Relaxed structures from a DFT study of these cases:
- an O vacancy with added 2 H near the interface of amorphous SiO2 on amorphous InGaZnO4 (model 2)
- an O vacancy near the interface of amorphous SiO2 on amorphous InGaZnO4 (model 2)

They can include metastable forms and reference structures, such as a clean host or a free molecule. Learned potentials proposed many of the starting structures, and made any amorphous part.

A periodic cell (Ga20H2In20O149Si35Zn20, charge +2), relaxed in r2SCAN:
246
Lattice="11 0 0 0 11 0 0 0 26.7144" pbc="T T T"
O 4.674 3.474 0.015
In 8.249 5.923 0.105
O 3.487 8.964 0.078
In 10.86 8.976 0.137
O 7.186 4.136 0.545
O 6.685 1.757 0.668
O 6.569 7.036 0.7
O 6.788 9.612 0.828
O 9.805 10.594 0.944
Zn 10.513 4.037 1.066
Ga 2.564 10.484 1.089
Zn 5.841 0.237 1.166
Zn 2.592 7.476 1.167
O 9.606 7.834 1.359
O 9.605 2.402 1.478
O 1.453 0.867 1.691
O 3.891 6.186 1.679
O 1.427 9.14 1.706
Zn 2.287 2.516 1.834
O 9.172 5.29 1.948
O 4.16 10.919 1.91
O 1.051 4.118 2.193
In 8.343 9.297 2.303
In 7.809 3.136 2.389
Zn 10.531 0.72 2.489
In 5.674 6.588 2.575
Zn 10.598 6.725 2.552
O 1.456 6.859 2.88
O 3.472 3.256 3.068
In 2.801 5.22 3.212
O 7.466 7.524 3.395
O 6.583 1.949 3.539
O 8.931 10.873 3.506
O 6.721 4.952 3.55
Ga 1.655 8.573 3.625
Ga 4.58 10.163 3.574
O 3.535 8.662 3.703
O 6.414 10.125 3.732
Ga 8.453 5.752 3.783
In 0.129 3.598 4.02
O 0.248 1.581 4.139
Zn 4.778 2.333 4.099
O 9.097 3.876 4.244
O 4.423 6.176 4.406
O 10.013 6.527 4.434
O 3.873 0.533 4.603
Ga 7.356 0.613 4.566
Zn 1.936 0.81 4.583
O 0.936 9.983 4.597
Zn 6.954 8.528 5.104
O 1.572 4.678 5.156
Zn 10.039 10.901 5.179
Ga 5.742 5.063 5.289
Ga 3.709 7.64 5.461
O 1.77 7.731 5.521
O 8.711 1.261 5.729
O 4.574 3.592 5.67
O 5.073 8.932 5.897
O 8.467 9.431 5.943
O 6.617 6.662 6.093
Ga 2.78 3.632 6.212
In 0.216 6.323 6.202
O 6.252 0.88 6.284
O 2.291 1.836 6.299
In 9.018 3.215 6.415
O 7.054 4.167 6.356
Ga 1.126 9.419 6.477
In 4.432 10.922 6.6
O 0.044 10.926 6.901
O 9.521 5.263 7.026
O 3.945 6.638 7.037
Zn 6.126 2.685 7.281
Ga 7.729 5.754 7.293
O 2.741 9.799 7.255
Zn 7.927 0.448 7.417
O 10.877 3.016 7.424
O 10.881 8.279 7.436
Ga 0.849 1.464 7.464
Zn 5.557 7.677 7.499
Ga 9.045 8.796 7.543
O 2.769 4.104 7.969
O 8.016 2.308 8.157
O 1.037 6.063 8.231
O 8.195 7.357 8.298
Ga 2.949 5.96 8.408
O 4.402 0.604 8.606
O 8.383 10.089 8.727
Zn 0.111 4.408 8.795
Zn 3.322 2.465 8.891
O 5.372 3.054 9.007
O 7.175 5.214 9.032
O 5.415 8.781 8.984
O 1.65 1.393 9.11
In 3.504 9.697 9.221
Ga 0.634 7.8 9.257
O 2.547 7.724 9.562
Ga 8.584 2.698 9.848
O 4.184 5.78 9.812
Ga 8.683 6.155 9.802
Ga 5.643 4.639 9.917
O 0.479 9.565 10.029
Zn 9.786 10.537 10.043
O 9.944 1.479 10.118
O 9.473 4.375 10.161
O 10.274 7.077 10.232
In 6.943 8.912 10.353
In 5.269 1.352 10.455
Ga 0.666 1.946 10.543
O 1.007 3.789 10.79
O 3.655 2.612 10.86
O 7.337 2.134 11.119
O 3.446 10.571 11.09
Ga 3.675 7.063 11.161
O 7.833 7.093 11.159
O 6.047 10.62 11.315
O 8.667 9.72 11.511
Ga 2.703 3.889 11.663
O 5.9 4.723 11.741
In 1.522 10.092 11.759
Zn 10.538 4.646 11.934
O 5.283 7.882 11.85
O 0.864 1.081 12.127
O 2.959 5.655 12.231
In 9.618 7.931 12.243
O 2.676 8.239 12.302
In 7.564 0.364 12.489
Zn 6.917 3.382 12.688
O 10.747 6.288 12.836
In 6.662 6.394 12.776
In 4.337 9.634 12.809
Zn 1.427 7.024 13.19
O 0.257 9.058 13.295
O 2.541 3.399 13.43
O 6.136 1.853 13.495
O 8.065 4.737 13.534
O 10.316 3.454 13.614
O 8.123 7.592 13.811
O 2.403 10.468 13.817
O 8.953 0.728 13.857
In 0.916 2.082 13.927
O 5.604 10.491 14.18
In 3.427 5.052 14.273
O 5.236 6.213 14.391
Si 1.088 9.839 14.493
Si 9.158 4.103 14.586
Si 5.586 1.003 14.773
O 0.133 0.066 15.007
O 2.129 6.477 15.086
Si 9.488 10.987 15.158
O 4.123 1.517 15.262
Si 8.113 8.117 15.343
O 8.929 9.497 15.337
O 8.286 3.046 15.457
O 3.971 8.24 15.562
O 9.849 5.038 15.739
Si 5.25 7.245 15.679
O 1.621 2.476 15.762
O 6.542 8.172 15.759
O 1.37 8.884 15.756
Si 2.48 7.755 16.041
O 6.576 1.168 16.059
Si 3.147 2.415 16.166
O 3.871 3.983 16.166
O 9.162 0.793 16.51
Si 7.963 1.872 16.515
O 8.777 7.224 16.491
O 5.045 6.247 16.939
Si 9.389 5.858 17.063
Si 4.641 4.765 17.429
O 2.55 7.525 17.625
O 3.155 1.99 17.714
O 5.932 3.947 17.859
O 8.291 5.062 17.946
O 7.947 2.426 18.032
O 10.567 6.266 18.1
O 0.73 0.821 18.416
Si 7.404 3.854 18.534
O 3.636 4.835 18.669
Si 1.994 1.809 18.814
Si 2.581 7.943 19.185
O 1.351 3.207 19.309
O 9.807 9.842 19.25
O 2.995 9.484 19.445
Si 10.832 0.087 19.56
Si 10.834 6.625 19.661
O 1.126 7.581 19.773
O 2.847 1.116 20.013
O 3.658 7.068 20.002
O 7.345 3.904 20.147
Si 3.773 5.474 20.159
O 9.934 1.179 20.385
O 9.655 7.479 20.395
O 0.057 5.223 20.457
Si 2.531 10.616 20.514
Si 9.246 9.03 20.582
O 0.934 10.501 20.615
Si 1.192 4.088 20.65
O 5.189 5.199 20.818
O 2.587 4.82 21.031
O 7.66 9.074 20.987
Si 6.494 4.481 21.397
Si 9.373 0.603 21.797
O 9.792 9.993 21.835
O 7.751 0.567 21.908
O 0.853 3.085 21.878
O 3.173 10.475 21.973
O 7.333 5.577 22.222
Si 7.233 10.041 22.244
O 6.019 3.29 22.38
O 5.643 9.901 22.399
O 10.024 1.484 22.984
Si 4.379 10.681 22.992
Si 0.389 2.318 23.188
O 4.813 1.179 23.356
O 9.607 5.019 23.357
O 8.857 7.44 23.386
Si 8.254 5.934 23.485
Si 5.333 2.669 23.679
O 7.86 9.767 23.733
O 1.466 1.369 23.955
O 1.019 5.962 24.056
O 3.992 3.47 24.184
O 0.221 3.407 24.41
Si 10.806 4.948 24.378
Si 8.888 8.707 24.389
O 3.829 10.023 24.396
O 3.2 7.464 24.622
O 6.389 2.712 24.923
O 7.594 5.634 24.903
O 10.341 9.168 24.875
Si 2.081 6.457 25.183
H 2.624 10.659 25.232
O 5.609 8.421 25.339
Si 4.025 8.686 25.305
Si 1.268 1.442 25.595
Si 3.455 3.69 25.69
O 2.771 5.136 25.815
O 8.158 8.201 25.799
O 10.431 5.29 26.032
O 2.036 10.977 25.973
O 2.324 2.595 26.2
H 0.072 6.057 26.32
O 1.192 7.109 26.404
Si 6.242 3.037 26.513
Si 6.705 8.372 26.506
Zn 10.214 1.212 26.688

A periodic cell (Ga20H2In20O149Si35Zn20, charge +2), relaxed in r2SCAN:
246
Lattice="11 0 0 0 11 0 0 0 26.7144" pbc="T T T"
O 3.566 9.028 0.14
In 10.919 9.272 0.121
O 7.012 4.049 0.552
O 6.702 1.611 0.663
O 6.618 6.916 0.689
O 6.791 9.497 0.844
Ga 2.534 10.576 1.025
O 9.709 10.739 0.966
Zn 5.804 0.097 1.113
Zn 10.54 4.132 1.067
Zn 2.724 7.641 1.297
O 9.782 8.02 1.381
O 9.579 2.506 1.458
O 1.412 0.995 1.572
O 3.924 6.221 1.673
O 1.465 9.236 1.765
O 4.111 0.028 1.909
O 9.111 5.36 1.901
Zn 2.256 2.494 2.116
O 1.061 4.199 2.227
In 8.404 9.361 2.273
In 7.797 3.193 2.408
Zn 10.49 0.857 2.476
Zn 10.622 6.817 2.539
In 5.713 6.617 2.569
O 1.491 6.938 2.896
O 3.497 3.345 3.155
In 2.808 5.3 3.22
O 7.499 7.581 3.388
O 8.924 10.936 3.526
O 6.585 2.032 3.583
O 6.723 5.003 3.567
Ga 1.649 8.663 3.644
Ga 4.553 10.255 3.562
Ga 8.462 5.811 3.741
O 3.536 8.735 3.719
O 6.387 10.193 3.731
O 0.307 1.707 4.072
In 0.108 3.731 4.05
Zn 4.795 2.387 4.17
O 9.07 3.917 4.233
O 4.435 6.242 4.409
O 10.067 6.494 4.397
O 3.858 0.597 4.634
Ga 7.361 0.669 4.561
O 0.918 10.057 4.633
Zn 1.909 0.867 4.665
Zn 6.951 8.588 5.079
O 1.579 4.755 5.197
Zn 10.004 10.877 5.203
Ga 5.747 5.125 5.302
Ga 3.713 7.698 5.463
O 1.771 7.802 5.534
O 8.727 1.299 5.741
O 4.581 3.657 5.73
O 5.087 8.973 5.916
O 8.502 9.438 5.926
O 6.624 6.717 6.102
Ga 2.777 3.698 6.242
In 0.229 6.378 6.212
O 6.261 0.931 6.29
O 2.28 1.904 6.336
In 9.015 3.263 6.415
O 7.06 4.219 6.364
Ga 1.129 9.473 6.506
In 4.456 10.95 6.612
O 0.039 10.976 6.92
O 9.525 5.32 7.003
O 3.94 6.68 7.036
Zn 6.119 2.744 7.281
Ga 7.74 5.803 7.294
O 2.749 9.848 7.269
Zn 7.934 0.51 7.431
Ga 0.834 1.514 7.489
O 10.863 3.064 7.451
Zn 5.56 7.712 7.503
O 10.883 8.324 7.45
Ga 9.045 8.834 7.548
O 2.75 4.149 8.009
O 8.014 2.361 8.162
O 1.041 6.111 8.244
O 8.201 7.398 8.317
Ga 2.956 6.012 8.421
O 4.415 0.637 8.617
O 8.385 10.135 8.72
Zn 0.162 4.438 8.82
Zn 3.327 2.495 8.901
O 5.37 3.093 9.014
O 7.191 5.245 9.034
O 5.418 8.81 8.992
O 1.656 1.423 9.123
In 3.513 9.732 9.23
Ga 0.639 7.833 9.267
O 2.555 7.757 9.571
Ga 8.599 2.737 9.848
O 4.208 5.827 9.811
Ga 8.696 6.183 9.809
Ga 5.657 4.677 9.918
O 0.488 9.597 10.034
Zn 9.793 10.564 10.038
O 9.949 1.507 10.122
O 9.487 4.408 10.168
O 10.284 7.107 10.247
In 6.948 8.93 10.358
In 5.289 1.386 10.456
Ga 0.671 1.965 10.556
O 1.017 3.81 10.794
O 3.663 2.624 10.872
O 7.351 2.163 11.115
O 3.45 10.592 11.102
Ga 3.687 7.087 11.168
O 7.839 7.112 11.167
O 6.06 10.646 11.312
O 8.679 9.736 11.504
Ga 2.713 3.905 11.669
O 5.903 4.744 11.744
In 1.529 10.106 11.77
Zn 10.546 4.671 11.936
O 5.295 7.905 11.858
O 0.866 1.092 12.134
O 2.973 5.671 12.232
In 9.623 7.949 12.251
O 2.686 8.254 12.309
In 7.588 0.389 12.474
Zn 6.92 3.401 12.685
O 10.753 6.306 12.848
In 6.665 6.412 12.782
In 4.348 9.655 12.81
Zn 1.432 7.044 13.197
O 0.272 9.064 13.309
O 2.533 3.42 13.435
O 6.158 1.856 13.484
O 8.069 4.753 13.531
O 10.319 3.465 13.6
O 8.981 0.732 13.844
O 8.125 7.603 13.815
O 2.419 10.476 13.826
In 0.913 2.095 13.928
O 5.617 10.493 14.183
In 3.43 5.068 14.275
O 5.241 6.223 14.401
Si 1.107 9.846 14.505
Si 9.164 4.112 14.574
Si 5.6 1.009 14.762
O 0.149 0.071 15.012
O 2.135 6.492 15.089
Si 9.505 10.989 15.147
O 4.135 1.534 15.23
Si 8.124 8.123 15.348
O 8.936 9.504 15.331
O 8.295 3.045 15.435
O 3.983 8.247 15.59
O 9.86 5.037 15.73
Si 5.258 7.248 15.696
O 1.622 2.471 15.764
O 6.557 8.164 15.783
O 1.388 8.898 15.774
O 6.585 1.173 16.05
Si 3.152 2.407 16.15
Si 2.489 7.76 16.058
O 3.859 3.983 16.164
O 9.175 0.794 16.497
Si 7.977 1.871 16.494
O 8.812 7.236 16.488
O 5.04 6.243 16.95
Si 9.406 5.86 17.053
Si 4.65 4.751 17.419
O 2.548 7.503 17.638
O 3.173 1.937 17.685
O 5.955 3.929 17.793
O 8.296 5.072 17.928
O 7.978 2.427 18.008
O 10.587 6.248 18.094
O 0.732 0.777 18.4
Si 7.415 3.849 18.49
O 3.675 4.785 18.683
Si 2.008 1.759 18.781
O 1.369 3.171 19.248
Si 2.595 7.898 19.204
O 9.835 9.78 19.232
Si 10.827 0.052 19.543
O 2.978 9.442 19.472
Si 10.848 6.575 19.662
O 1.155 7.503 19.807
O 2.853 1.079 19.991
O 3.687 7.02 20.003
O 7.33 3.876 20.097
Si 3.781 5.425 20.172
O 9.875 1.134 20.33
O 0.039 5.15 20.433
O 9.685 7.434 20.408
Si 2.524 10.591 20.527
Si 1.19 4.03 20.597
Si 9.261 8.983 20.567
O 0.921 10.51 20.628
O 5.167 5.122 20.884
O 7.671 8.987 20.943
O 2.565 4.777 21.014
Si 6.531 4.449 21.374
Si 9.283 0.577 21.738
O 0.855 2.975 21.793
O 9.765 9.987 21.811
O 7.673 0.474 21.874
O 3.16 10.456 21.983
O 7.417 5.578 22.101
Si 7.2 9.927 22.204
O 5.613 9.779 22.324
O 6.169 3.26 22.402
O 9.864 1.568 22.895
Si 4.4 10.61 22.976
Si 0.329 2.196 23.059
O 4.912 1.111 23.244
O 9.618 4.884 23.36
Si 8.277 5.854 23.423
O 8.966 7.327 23.415
Si 5.418 2.582 23.635
O 7.827 9.619 23.683
O 1.254 1.136 23.836
O 4.056 3.382 24.096
O 0.98 5.975 24.134
O 0.386 3.427 24.293
Si 8.889 8.62 24.392
O 3.912 10.009 24.393
Si 10.745 4.98 24.462
O 3.204 7.442 24.732
O 7.505 5.534 24.776
O 6.403 2.6 24.935
O 10.302 9.173 24.879
H 1.12 3.188 24.974
Si 2.152 6.344 25.19
Si 4.031 8.726 25.343
O 5.6 8.343 25.377
Si 1.123 1.067 25.496
Si 3.424 3.476 25.574
O 2.769 4.954 25.735
O 2.139 2.45 25.812
O 8.163 8.081 25.785
O 10.308 5.121 26.028
O 1.661 10.64 26.032
Si 6.177 2.858 26.526
O 1.326 7.038 26.485
Si 6.723 8.263 26.51
Zn 10.073 1.338 26.635
O 4.545 3.131 26.683
In 8.193 5.718 26.686
H 0.55 6.478 26.683

A periodic cell (Ga20H2In20O149Si35Zn20, charge +2), relaxed in r2SCAN:
246
Lattice="11 0 0 0 11 0 0 0 26.7144" pbc="T T T"
In 0.039 9.136 0.047
O 3.678 8.987 0.117
O 6.99 4.065 0.549
O 6.691 1.637 0.712
O 6.688 6.903 0.682
O 6.872 9.475 0.826
Ga 2.771 10.45 0.933
O 2 1.254 1.038
Zn 10.543 4.09 1.007
O 9.853 10.702 1.001
Zn 5.912 0.064 1.179
Zn 2.673 7.566 1.211
O 9.864 8.004 1.397
O 9.515 2.49 1.503
O 3.973 6.249 1.699
O 1.55 9.391 1.819
O 9.107 5.324 1.873
O 4.225 10.947 1.97
O 1.031 4.338 2.202
In 8.497 9.296 2.246
Zn 2.115 2.593 2.294
In 7.74 3.216 2.418
Zn 10.752 6.677 2.375
Zn 10.277 0.893 2.568
In 5.768 6.62 2.554
O 1.56 7.008 2.899
In 2.853 5.363 3.249
O 3.444 3.385 3.308
O 7.567 7.557 3.403
O 0.641 1.852 3.596
O 6.567 2.013 3.609
O 6.751 5 3.574
Ga 1.681 8.731 3.622
Ga 4.593 10.248 3.644
O 8.915 10.883 3.556
Ga 8.511 5.803 3.68
O 3.548 8.761 3.83
O 6.42 10.165 3.815
In 0.08 3.876 4.028
Zn 4.782 2.382 4.209
O 9.052 3.8 4.239
O 10.215 6.247 4.297
O 4.478 6.261 4.439
Ga 7.355 0.671 4.6
O 3.87 0.597 4.696
Zn 1.885 0.847 4.706
O 0.892 10.087 4.655
Zn 6.964 8.551 5.097
O 1.588 4.778 5.229
Ga 5.768 5.126 5.315
Zn 9.928 10.668 5.286
Ga 3.718 7.71 5.499
O 1.759 7.822 5.564
O 8.778 1.241 5.752
O 4.61 3.649 5.796
O 8.588 9.282 5.919
O 5.125 8.961 5.976
O 6.631 6.708 6.135
Ga 2.781 3.696 6.234
In 0.258 6.375 6.224
O 6.296 0.928 6.329
O 2.183 1.932 6.303
In 9.014 3.248 6.41
O 7.08 4.213 6.371
Ga 1.148 9.461 6.538
In 4.502 10.921 6.656
O 0.042 10.956 6.948
O 9.537 5.332 6.973
O 3.929 6.681 7.063
Zn 6.1 2.767 7.295
Ga 7.758 5.793 7.31
O 2.765 9.849 7.294
Zn 7.95 0.536 7.48
Ga 0.805 1.509 7.522
O 10.825 3.051 7.5
Zn 5.563 7.689 7.542
O 10.903 8.31 7.493
Ga 9.065 8.796 7.601
O 2.745 4.13 8.011
O 8.01 2.377 8.171
O 1.045 6.098 8.281
Ga 2.954 5.989 8.439
O 8.198 7.379 8.357
O 4.412 0.64 8.641
O 8.396 10.132 8.71
Zn 0.171 4.429 8.848
Zn 3.324 2.494 8.921
O 5.367 3.093 9.039
O 7.196 5.224 9.048
O 5.408 8.807 9.017
O 1.655 1.418 9.139
Ga 0.642 7.822 9.301
In 3.505 9.735 9.262
O 2.554 7.757 9.607
O 4.202 5.82 9.832
Ga 8.691 6.17 9.84
Ga 8.605 2.738 9.857
Ga 5.658 4.679 9.936
O 9.95 1.498 10.121
O 0.478 9.593 10.054
Zn 9.782 10.554 10.054
O 9.488 4.404 10.193
O 10.275 7.106 10.276
In 6.909 8.906 10.409
In 5.291 1.396 10.478
Ga 0.668 1.958 10.576
O 1.014 3.805 10.808
O 3.651 2.617 10.893
O 7.362 2.157 11.124
O 3.428 10.587 11.134
Ga 3.668 7.089 11.188
O 7.823 7.093 11.195
O 6.041 10.648 11.32
O 8.656 9.726 11.506
Ga 2.708 3.905 11.688
O 5.903 4.738 11.762
In 1.506 10.105 11.792
O 5.277 7.908 11.878
Zn 10.546 4.659 11.962
O 0.842 1.092 12.158
O 2.962 5.671 12.249
In 9.606 7.944 12.272
O 2.664 8.251 12.345
In 7.568 0.376 12.485
Zn 6.939 3.401 12.69
In 6.647 6.403 12.811
O 10.734 6.299 12.872
In 4.309 9.649 12.851
Zn 1.413 7.034 13.219
O 0.234 9.078 13.316
O 6.161 1.863 13.478
O 2.511 3.426 13.451
O 10.306 3.436 13.606
O 8.059 4.74 13.578
O 8.091 7.624 13.822
O 8.905 0.642 13.916
O 2.377 10.487 13.856
In 0.913 2.082 13.962
O 5.589 10.514 14.185
In 3.407 5.069 14.301
O 5.212 6.24 14.415
Si 1.063 9.849 14.524
Si 9.172 4.096 14.6
Si 5.587 1.031 14.755
O 0.112 0.072 15.048
O 2.103 6.483 15.112
O 4.125 1.583 15.196
Si 9.471 10.93 15.215
Si 8.065 8.102 15.369
O 8.988 9.414 15.435
O 8.351 3.02 15.493
O 3.919 8.282 15.542
O 9.896 5.048 15.715
Si 5.206 7.301 15.682
O 6.487 8.247 15.742
O 1.626 2.497 15.791
O 1.325 8.883 15.781
O 6.557 1.19 16.051
Si 2.448 7.767 16.06
Si 3.162 2.428 16.161
O 3.855 4.01 16.197
Si 7.957 1.846 16.53
O 8.581 7.093 16.494
O 9.122 0.733 16.56
Si 9.429 5.85 17.046
O 4.962 6.326 16.953
Si 4.709 4.797 17.404
O 6.11 4.074 17.581
O 2.546 7.541 17.641
O 3.212 1.894 17.673
O 8.524 4.965 18.049
O 10.622 6.443 17.97
O 7.919 2.379 18.052
O 0.747 0.788 18.394
Si 7.446 3.853 18.478
Si 2.025 1.773 18.758
O 3.866 4.725 18.754
O 1.407 3.219 19.133
Si 2.603 7.93 19.208
O 9.837 9.806 19.2
Si 10.828 0.07 19.53
O 3.012 9.469 19.491
Si 10.842 6.665 19.568
O 1.149 7.58 19.802
O 2.845 1.114 20.001
O 3.686 7.021 19.977
O 7.155 3.905 20.05
O 0.005 5.202 20.241
Si 3.79 5.434 20.216
O 9.867 1.142 20.313
O 9.653 7.465 20.334
Si 1.136 4.08 20.472
Si 9.233 9.009 20.523
Si 2.528 10.62 20.527
O 0.923 10.53 20.624
O 7.642 9.028 20.896
O 2.498 4.811 20.952
O 5.092 5.174 21.088
Si 6.503 4.484 21.404
O 0.674 3.045 21.614
Si 9.281 0.582 21.724
O 9.751 9.986 21.778
O 7.674 0.5 21.862
O 7.475 5.593 22.039
O 3.117 10.483 22.013
Si 7.184 9.957 22.172
O 5.59 9.886 22.269
O 6.235 3.268 22.434
O 9.89 1.521 22.897
Si 0.331 2.244 22.935
Si 4.388 10.673 22.984
H 1.418 0.267 23.155
O 4.814 1.202 23.269
O 9.648 4.885 23.315
Si 8.329 5.864 23.373
O 8.996 7.349 23.367
O 1.436 1.184 23.453
O 7.788 9.603 23.646
Si 5.423 2.642 23.655
O 4.152 3.584 24.116
O 0.439 3.342 24.175
O 0.928 5.944 24.252
Si 8.896 8.637 24.348
Si 10.764 4.835 24.447
O 3.969 10.005 24.391
O 7.504 5.551 24.703
O 3.174 7.449 24.692
O 10.267 9.273 24.843
H 1.44 2.975 24.914
O 6.393 2.562 24.966
Si 2.037 6.469 25.317
O 5.64 8.29 25.349
Si 4.07 8.675 25.287
O 2.188 2.568 25.596
Si 3.488 3.678 25.578
O 8.205 8.063 25.75
O 2.776 5.088 25.849
O 10.179 4.843 25.969
O 1.659 10.645 26.011
Si 1.282 1.212 26.265
Si 6.157 2.864 26.545
O 1.308 7.242 26.538
Si 6.77 8.237 26.482
In 8.219 5.667 26.605
Zn 9.983 1.327 26.678
O 4.532 3.178 26.697

A periodic cell (Ga20H2In20O149Si35Zn20, charge +4), relaxed in HSE06:
246
Lattice="11 0 0 0 11 0 0 0 26.7144" pbc="T T T"
In 0.094 9.025 0.196
O 3.585 9.117 0.167
O 6.76 1.291 0.328
Zn 8.637 0.94 0.386
H 1.196 1.377 0.351
O 7.202 3.793 0.496
O 6.643 6.932 0.625
O 6.916 9.508 0.912
O 9.836 10.597 0.873
Zn 10.433 3.917 1.036
Ga 2.625 10.602 1.023
O 1.488 1.194 1.246
Zn 2.72 7.609 1.268
O 9.899 7.879 1.431
O 9.424 2.341 1.538
Zn 5.972 0.126 1.631
O 4.014 6.287 1.71
O 1.484 9.401 1.821
O 8.98 5.26 1.931
O 4.087 0.11 2.005
O 0.858 4.412 2.241
Zn 2.01 2.663 2.305
Zn 10.846 6.473 2.333
In 8.557 9.195 2.299
Zn 10.428 0.858 2.489
In 7.818 3.371 2.565
In 5.781 6.665 2.574
O 1.605 7.02 2.895
O 3.463 3.442 3.111
In 2.899 5.401 3.282
O 6.522 2 3.396
O 7.549 7.609 3.426
O 8.933 10.878 3.457
O 6.76 5.075 3.62
O 6.316 10.323 3.633
O 0.621 1.921 3.688
Ga 1.631 8.704 3.685
Ga 4.464 10.32 3.689
Ga 8.528 5.884 3.756
O 3.501 8.801 3.808
Zn 4.732 2.442 4.146
In 0.088 3.909 4.14
O 9.062 3.881 4.301
O 10.237 6.323 4.287
O 4.486 6.338 4.435
Ga 7.316 0.739 4.54
O 0.863 10.111 4.631
O 3.828 0.677 4.742
Zn 1.828 0.89 4.808
Zn 6.947 8.571 5.148
O 1.623 4.833 5.222
Ga 5.742 5.185 5.349
Zn 9.899 10.723 5.252
Ga 3.711 7.772 5.511
O 1.747 7.866 5.556
O 8.742 1.311 5.653
O 4.563 3.719 5.692
O 5.13 9.042 5.916
O 8.565 9.335 5.896
O 6.611 6.749 6.151
O 6.285 0.979 6.259
O 2.184 2.018 6.349
Ga 2.785 3.768 6.282
In 0.243 6.431 6.257
O 7.044 4.245 6.384
In 8.994 3.291 6.453
Ga 1.138 9.52 6.553
In 4.502 10.985 6.682
O 0.073 0.053 6.872
O 9.499 5.383 6.879
O 3.921 6.753 7.061
Zn 6.131 2.795 7.342
Ga 7.748 5.831 7.321
O 2.781 9.869 7.278
Zn 7.958 0.569 7.424
Ga 0.794 1.586 7.546
O 10.821 3.128 7.487
O 10.898 8.368 7.475
Zn 5.552 7.733 7.57
Ga 9.051 8.834 7.592
O 2.789 4.212 8.039
O 8.021 2.392 8.168
O 1.023 6.128 8.265
O 8.206 7.403 8.334
Ga 2.949 6.079 8.465
O 4.42 0.66 8.649
O 8.449 10.203 8.647
Zn 0.184 4.459 8.913
Zn 3.316 2.551 8.961
O 7.186 5.263 9.044
O 5.426 8.861 9.033
O 1.644 1.48 9.146
O 5.364 3.121 9.055
Ga 0.622 7.862 9.315
In 3.506 9.745 9.266
O 2.532 7.775 9.581
O 4.242 5.901 9.823
Ga 8.598 2.741 9.879
Ga 8.672 6.2 9.851
Ga 5.657 4.71 9.954
O 9.946 1.512 10.132
O 0.462 9.617 10.075
Zn 9.742 10.559 10.08
O 9.473 4.42 10.181
O 10.247 7.141 10.259
In 5.287 1.407 10.494
In 6.819 8.881 10.537
Ga 0.658 1.954 10.606
O 1.008 3.801 10.829
O 3.672 2.639 10.914
O 7.34 2.155 11.126
O 3.415 10.569 11.128
Ga 3.686 7.077 11.231
O 7.804 7.088 11.22
O 6.018 10.675 11.37
O 8.608 9.714 11.516
Ga 2.695 3.887 11.73
O 5.912 4.748 11.77
In 1.505 10.094 11.808
O 5.287 7.914 11.927
Zn 10.521 4.657 11.981
O 0.869 1.085 12.172
O 2.996 5.646 12.264
In 9.589 7.948 12.287
O 2.675 8.241 12.327
In 7.556 0.388 12.521
Zn 6.898 3.384 12.72
O 10.735 6.319 12.826
In 6.665 6.375 12.861
In 4.296 9.668 12.868
Zn 1.405 7.046 13.235
O 0.27 9.04 13.34
O 6.151 1.835 13.524
O 2.505 3.42 13.487
O 10.313 3.443 13.613
O 8.067 4.726 13.557
O 8.989 0.698 13.843
O 2.407 10.45 13.849
O 8.111 7.582 13.853
In 0.897 2.084 13.969
O 5.577 10.485 14.224
In 3.413 5.054 14.325
O 5.236 6.183 14.463
Si 1.101 9.822 14.539
Si 9.162 4.082 14.594
Si 5.589 0.995 14.809
O 0.139 0.041 15.029
O 2.126 6.493 15.079
Si 9.497 10.965 15.157
O 4.142 1.549 15.288
O 8.897 9.499 15.332
O 8.303 3.005 15.438
Si 8.134 8.098 15.389
O 9.872 5.008 15.732
O 3.994 8.206 15.652
O 1.605 2.404 15.801
Si 5.261 7.2 15.766
O 1.405 8.885 15.808
O 6.582 8.08 15.865
O 6.597 1.137 16.076
Si 2.489 7.729 16.076
Si 3.128 2.391 16.2
O 3.775 3.986 16.222
O 9.183 0.766 16.508
Si 7.988 1.839 16.504
O 8.921 7.252 16.492
Si 9.423 5.838 17.049
O 5.011 6.205 17.017
Si 4.642 4.701 17.455
O 2.508 7.389 17.64
O 3.159 1.939 17.74
O 5.961 3.848 17.668
O 8.236 5.091 17.843
O 8.016 2.422 18.006
O 10.577 6.135 18.146
Si 7.401 3.845 18.403
O 0.748 0.762 18.461
O 3.787 4.687 18.802
Si 2.022 1.739 18.851
Si 2.577 7.81 19.191
O 9.822 9.782 19.265
O 1.396 3.119 19.395
O 2.987 9.361 19.4
Si 10.855 0.014 19.584
Si 10.848 6.505 19.696
O 1.137 7.464 19.816
O 2.884 0.991 20.016
O 7.282 3.933 19.996
O 3.666 6.969 20.023
Si 3.819 5.389 20.261
O 9.667 7.392 20.399
O 9.967 1.081 20.452
O 0.074 5.123 20.522
Si 2.544 10.487 20.462
Si 9.265 8.937 20.559
O 0.953 10.393 20.629
Si 1.217 3.998 20.732
O 7.667 9.008 20.942
O 5.199 5.187 21.034
O 2.607 4.74 21.105
Si 6.583 4.447 21.331
Si 9.421 0.489 21.849
O 9.806 9.859 21.865
O 3.231 10.285 21.912
O 7.798 0.462 21.98
O 0.876 2.979 21.953
O 7.568 5.456 22.096
Si 7.26 9.938 22.211
O 6.268 3.162 22.267
O 5.675 9.829 22.48
Si 4.409 10.684 22.878
O 10.104 1.295 23.073
O 4.765 1.204 23.184
Si 0.496 2.112 23.227
Si 8.399 5.695 23.435
O 9.041 7.208 23.406
Si 5.494 2.629 23.533
O 9.706 4.724 23.467
O 1.596 0.922 23.57
O 7.86 9.55 23.677
O 4.277 3.586 24.042
H 10.89 9.357 24.069
Si 8.827 8.478 24.327
O 0.98 5.766 24.361
O 3.68 10.253 24.433
O 0.433 3.101 24.524
Si 10.829 4.625 24.605
O 6.509 2.499 24.803
O 7.517 5.535 24.753
O 3.224 7.411 24.823
O 10.322 9.079 24.798
Si 2.409 0.522 24.883
Si 2.119 6.275 25.399
O 5.6 8.575 25.396
Si 3.992 8.732 25.39
O 2.917 1.913 25.55
Si 3.622 3.442 25.509
O 2.808 4.815 25.845
O 8.209 8.141 25.785
O 1.653 10.635 25.977
O 10.161 4.815 26.085
Si 6.297 2.728 26.399
Si 6.758 8.33 26.523
O 4.759 3.186 26.64
O 1.389 7.118 26.587
In 8.171 5.594 26.658
